Relaxed structures from a DFT study of CCHCHCC adsorbed on Mo/N-terminated β-Mo2N(001)

They can include metastable forms and reference structures, such as a clean host or a free molecule. Learned potentials proposed many of the starting structures, and made any amorphous part.

A slab (C5H2Mo72N36), relaxed in rev-vdW-DF2 with the first 72 atoms held:
115
Lattice="12.0037 0 0 -3.0009 9.0027 0 0 0 27.5" pbc="T T F"
Mo 1.511 1.5 6
Mo 7.512 1.5 6
Mo -1.49 4.501 6
Mo 4.511 4.501 6
Mo 1.51 7.502 6
Mo 7.512 7.502 6
N 0.01 0 6.094
N 6.012 0 6.094
N 3.011 3.001 6.094
N 9.013 3.001 6.094
N 0.01 6.002 6.094
N 6.012 6.002 6.094
Mo 4.511 1.5 6.189
Mo 10.513 1.5 6.189
Mo 1.511 4.501 6.189
Mo 7.512 4.501 6.189
Mo -1.49 7.502 6.189
Mo 4.511 7.502 6.189
Mo 3.011 0 7.997
Mo 9.013 0 7.997
Mo 0.01 3.001 7.997
Mo 6.012 3.001 7.997
Mo 3.011 6.002 7.997
Mo 9.013 6.002 7.997
N 1.511 1.5 8.091
N 7.512 1.5 8.091
N -1.49 4.501 8.091
N 4.511 4.501 8.091
N 1.51 7.502 8.091
N 7.512 7.502 8.091
Mo 0.01 0 8.185
Mo 6.012 0 8.185
Mo 3.011 3.001 8.185
Mo 9.013 3.001 8.185
Mo 0.01 6.002 8.185
Mo 6.012 6.002 8.185
Mo 4.511 1.5 9.993
Mo 10.513 1.5 9.993
Mo 1.511 4.501 9.993
Mo 7.512 4.501 9.993
Mo -1.49 7.502 9.993
Mo 4.511 7.502 9.993
N 3.011 0 10.088
N 9.013 0 10.088
N 0.01 3.001 10.088
N 6.012 3.001 10.088
N 3.011 6.002 10.088
N 9.013 6.002 10.088
Mo 1.511 1.5 10.182
Mo 7.512 1.5 10.182
Mo -1.49 4.501 10.182
Mo 4.511 4.501 10.182
Mo 1.51 7.502 10.182
Mo 7.512 7.502 10.182
Mo 0.01 0 11.99
Mo 6.012 0 11.99
Mo 3.011 3.001 11.99
Mo 9.013 3.001 11.99
Mo 0.01 6.002 11.99
Mo 6.012 6.002 11.99
N 4.511 1.5 12.084
N 10.513 1.5 12.084
N 1.511 4.501 12.084
N 7.512 4.501 12.084
N -1.49 7.502 12.084
N 4.511 7.502 12.084
Mo 3.011 0 12.178
Mo 9.013 0 12.178
Mo 0.01 3.001 12.178
Mo 6.012 3.001 12.178
Mo 3.011 6.002 12.178
Mo 9.013 6.002 12.178
N -0.003 0.011 14.063
N 3.007 3.003 14.061
N 9.028 2.99 14.061
Mo 4.549 4.459 14.103
N -0.011 6.015 14.062
N 6.03 5.986 14.072
Mo 1.463 7.537 14.11
N 3.011 9.002 14.071
Mo 1.49 1.544 14.18
Mo 4.509 1.496 14.226
Mo 7.536 1.463 14.179
Mo 1.42 4.424 14.172
Mo -1.456 4.491 14.186
Mo 7.489 7.508 14.191
Mo 4.599 7.58 14.167
Mo 10.53 1.517 14.257
Mo 7.508 4.479 14.256
Mo -1.495 7.522 14.265
Mo 3.02 0.017 15.979
Mo 6.004 2.992 15.984
Mo 3.029 6.021 15.972
Mo 9.016 5.996 15.998
Mo 8.975 3.003 16.055
Mo 0.076 3.08 16.067
Mo 2.859 3.092 16.085
Mo 0.101 5.866 16.089
Mo 5.907 6.129 16.09
Mo 3.15 8.897 16.087
Mo 5.908 8.883 16.093
Mo -2.985 8.985 16.057
N 4.563 4.435 16.216
N 1.452 7.568 16.221
N 1.474 1.482 16.338
N 7.528 1.512 16.341
N 10.471 4.483 16.341
N 7.556 7.494 16.35
C 1.699 4.694 17.208
C 4.394 7.38 17.158
C 2.495 5.498 17.962
C 4.128 7.133 18.554
C 3.17 6.182 18.966
H 4.678 7.689 19.328
H 2.982 6.005 20.031

A slab (C5H2Mo72N36), relaxed in rev-vdW-DF2 with the first 72 atoms held:
115
Lattice="12.0037 0 0 -3.0009 9.0027 0 0 0 27.5" pbc="T T F"
Mo 1.511 1.5 6
Mo 7.512 1.5 6
Mo -1.49 4.501 6
Mo 4.511 4.501 6
Mo 1.51 7.502 6
Mo 7.512 7.502 6
N 0.01 0 6.094
N 6.012 0 6.094
N 3.011 3.001 6.094
N 9.013 3.001 6.094
N 0.01 6.002 6.094
N 6.012 6.002 6.094
Mo 4.511 1.5 6.189
Mo 10.513 1.5 6.189
Mo 1.511 4.501 6.189
Mo 7.512 4.501 6.189
Mo -1.49 7.502 6.189
Mo 4.511 7.502 6.189
Mo 3.011 0 7.997
Mo 9.013 0 7.997
Mo 0.01 3.001 7.997
Mo 6.012 3.001 7.997
Mo 3.011 6.002 7.997
Mo 9.013 6.002 7.997
N 1.511 1.5 8.091
N 7.512 1.5 8.091
N -1.49 4.501 8.091
N 4.511 4.501 8.091
N 1.51 7.502 8.091
N 7.512 7.502 8.091
Mo 0.01 0 8.185
Mo 6.012 0 8.185
Mo 3.011 3.001 8.185
Mo 9.013 3.001 8.185
Mo 0.01 6.002 8.185
Mo 6.012 6.002 8.185
Mo 4.511 1.5 9.993
Mo 10.513 1.5 9.993
Mo 1.511 4.501 9.993
Mo 7.512 4.501 9.993
Mo -1.49 7.502 9.993
Mo 4.511 7.502 9.993
N 3.011 0 10.088
N 9.013 0 10.088
N 0.01 3.001 10.088
N 6.012 3.001 10.088
N 3.011 6.002 10.088
N 9.013 6.002 10.088
Mo 1.511 1.5 10.182
Mo 7.512 1.5 10.182
Mo -1.49 4.501 10.182
Mo 4.511 4.501 10.182
Mo 1.51 7.502 10.182
Mo 7.512 7.502 10.182
Mo 0.01 0 11.99
Mo 6.012 0 11.99
Mo 3.011 3.001 11.99
Mo 9.013 3.001 11.99
Mo 0.01 6.002 11.99
Mo 6.012 6.002 11.99
N 4.511 1.5 12.084
N 10.513 1.5 12.084
N 1.511 4.501 12.084
N 7.512 4.501 12.084
N -1.49 7.502 12.084
N 4.511 7.502 12.084
Mo 3.011 0 12.178
Mo 9.013 0 12.178
Mo 0.01 3.001 12.178
Mo 6.012 3.001 12.178
Mo 3.011 6.002 12.178
Mo 9.013 6.002 12.178
Mo -1.459 4.488 13.97
N 0.001 0.005 14.06
N 6.001 0.024 14.07
N 3.009 3 14.05
N 9.005 3.021 14.06
N 0.023 6.004 14.054
N 5.988 6.02 14.066
Mo 1.557 1.448 14.157
Mo 4.51 1.515 14.22
Mo 10.475 1.469 14.219
Mo 7.506 1.553 14.211
Mo 4.546 4.483 14.171
Mo 7.442 4.451 14.19
Mo -1.433 7.539 14.195
Mo 1.458 7.501 14.218
Mo 7.465 7.536 14.152
Mo 1.524 4.519 14.26
Mo 4.498 7.542 14.259
Mo 0.023 2.956 15.924
Mo 9.039 0.023 16.014
Mo 2.997 3.023 16.04
N -1.406 4.379 16.003
Mo 2.991 6.014 16.002
Mo 5.949 0.043 16.056
Mo 8.923 3.025 16.076
Mo 6.087 3.113 16.121
Mo 6.078 5.887 16.095
Mo 8.995 5.996 16.089
Mo -0.067 8.929 16.111
Mo -2.872 8.953 16.074
Mo -0.109 6.073 16.166
N 1.551 1.533 16.31
N 4.448 4.513 16.319
N 7.469 7.563 16.291
N 7.473 1.447 16.38
N 1.558 7.496 16.408
C -1.449 7.664 17.142
C 7.395 4.524 17.163
C -1.512 6.406 17.759
C 8.605 4.602 17.903
H 9.182 3.672 18.203
C 9.196 5.92 18.222
H 8.532 6.635 18.724
